Relaxed surfaces of La2AlGa3N6 (P1)

Miller indices refer to the conventional cell with roughly a = 5.9 Å, b = 5.9 Å, c = 5.4 Å, alpha = 90.0°, beta = 90.0°, gamma = 59.6°. A slab's termination, or an adsorbate's site, needn't be the most stable one. Unless it was free, the lattice is the bulk crystal's, which may come from another functional.

A (110) slab (2 Al, 6 Ga, 4 La and 12 N atoms), relaxed in r2SCAN with the first 10 atoms held:
24
Lattice="5.4038 0 0 -0.0105 5.9133 0 0 0 24.1638" pbc="T T F"
N 0.132 4.591 11.127
La 0.034 1.205 11.166
N 2.838 1.277 11.17
La 2.723 4.706 11.166
Ga 2.62 1.968 13.01
Ga 5.33 3.957 12.994
N 0.702 2.191 13.296
N 3.414 3.725 13.256
N 3.48 0.764 14.249
N 0.702 5.211 14.249
N 3.499 0.83 8.033
Ga 5.33 0.885 8.054
Ga 2.622 5.112 8.055
N 0.793 5.176 8.171
N 3.49 3.77 9.038
N 0.725 2.258 9.057
Ga 2.64 2.043 9.227
Al 5.344 3.947 9.263
Al 5.346 1.027 14.526
Ga 2.635 4.899 14.538
N 0.084 1.793 16.266
N 2.761 4.022 16.313
La 0.163 4.123 16.319
La 2.86 1.702 16.368

A (010) slab (2 Al, 6 Ga, 4 La and 12 N atoms), relaxed in r2SCAN with the first 10 atoms held:
24
Lattice="5.4038 0 0 -0.004 5.9625 0 0 0 24.2918" pbc="T T F"
N 0.702 3.732 9.958
N 0.136 0.844 10.963
La 2.727 0.868 11.082
N 3.414 4.529 11.27
Ga 5.33 4.871 11.34
Ga 2.617 4.046 12.951
N 0.702 4.405 13.053
La 0.027 2.066 13.175
N 2.831 2.099 13.24
N 3.469 5.135 14.325
N 0.673 1.271 7.947
La 0.018 4.991 7.935
Ga 2.502 1.066 8.087
N 3.1 5.258 8.253
N 3.493 2.268 9.142
Al 5.34 2.043 9.488
Ga 2.634 3.916 9.607
Al 5.335 4.971 14.659
Ga 2.621 0.891 14.794
N 0.708 0.636 15.135
N 0.364 3.641 15.929
Ga 5.174 1.883 16.182
La 2.689 3.931 16.344
N 3.339 1.707 16.406

A (1-10) slab (4 Al, 12 Ga, 8 La and 24 N atoms), relaxed in r2SCAN with the first 24 atoms held:
48
Lattice="5.4038 0 0 0.0026 10.3481 0 0 0 26.0001" pbc="T T F"
N 3.414 3.09 10.78
N 3.476 7.272 10.777
Ga 5.33 3.352 11.011
Al 5.326 7.009 11.007
La 0.027 0.006 11.213
N 2.831 0.003 11.285
N 0.132 5.22 11.642
La 2.723 5.182 11.758
Ga 2.617 1.837 12
Ga 2.616 8.511 11.979
N 0.698 8.226 12.202
N 0.702 2.099 12.267
N 3.469 2.101 13.733
N 3.41 8.268 13.736
Al 5.319 1.839 13.964
Ga 5.326 8.53 13.967
La 0.023 5.184 14.17
N 2.827 5.181 14.242
N 0.125 0.05 14.599
La 2.716 0.011 14.715
Ga 2.61 3.341 14.936
Ga 2.613 7.014 14.957
N 0.692 3.056 15.158
N 0.698 7.277 15.223
N 3.456 2.081 7.825
N 3.4 8.29 7.817
La 5.259 5.181 8.123
Al 5.113 1.797 8.377
Ga 5.11 8.573 8.38
La 2.619 0.023 8.565
N 3.056 5.182 8.583
N 0.14 0.048 8.717
Ga 2.641 3.351 8.994
Ga 2.642 7.007 9.022
N 0.698 3.109 9.157
N 0.696 7.222 9.24
N 3.398 3.176 16.79
N 3.46 7.204 16.79
Ga 5.351 3.378 16.939
Al 5.35 6.996 16.935
N 2.873 0.004 17.2
La 5.33 0.003 17.347
N 0.363 5.22 17.31
Ga 2.413 1.803 17.615
Ga 2.415 8.545 17.598
La 2.554 5.187 17.872
N 0.691 2.08 18.145
N 0.691 8.25 18.095

A (100) slab (2 Al, 6 Ga, 4 La and 12 N atoms), relaxed in r2SCAN with the first 10 atoms held:
24
Lattice="5.4038 0 0 0.0065 5.956 0 0 0 24.3246" pbc="T T F"
N 0.709 5.193 10.024
N 0.132 2.256 11.031
La 2.723 2.165 11.112
N 3.476 4.467 11.298
Al 5.326 4.124 11.368
N 0.698 4.588 13.009
Ga 2.616 4.946 12.957
La 0.023 0.97 13.207
N 2.827 0.931 13.268
N 3.41 3.862 14.362
N 0.648 1.775 7.9
La 0.007 4.02 7.952
Ga 2.479 1.969 8.094
N 3.098 3.727 8.282
N 3.428 0.761 9.171
Ga 5.335 0.99 9.523
Ga 2.635 5.051 9.652
Ga 5.345 4.019 14.694
Ga 2.623 2.113 14.84
N 0.712 2.341 15.21
N 0.398 5.401 16.004
Al 5.19 1.139 16.207
N 3.41 1.304 16.411
La 2.71 5.043 16.382
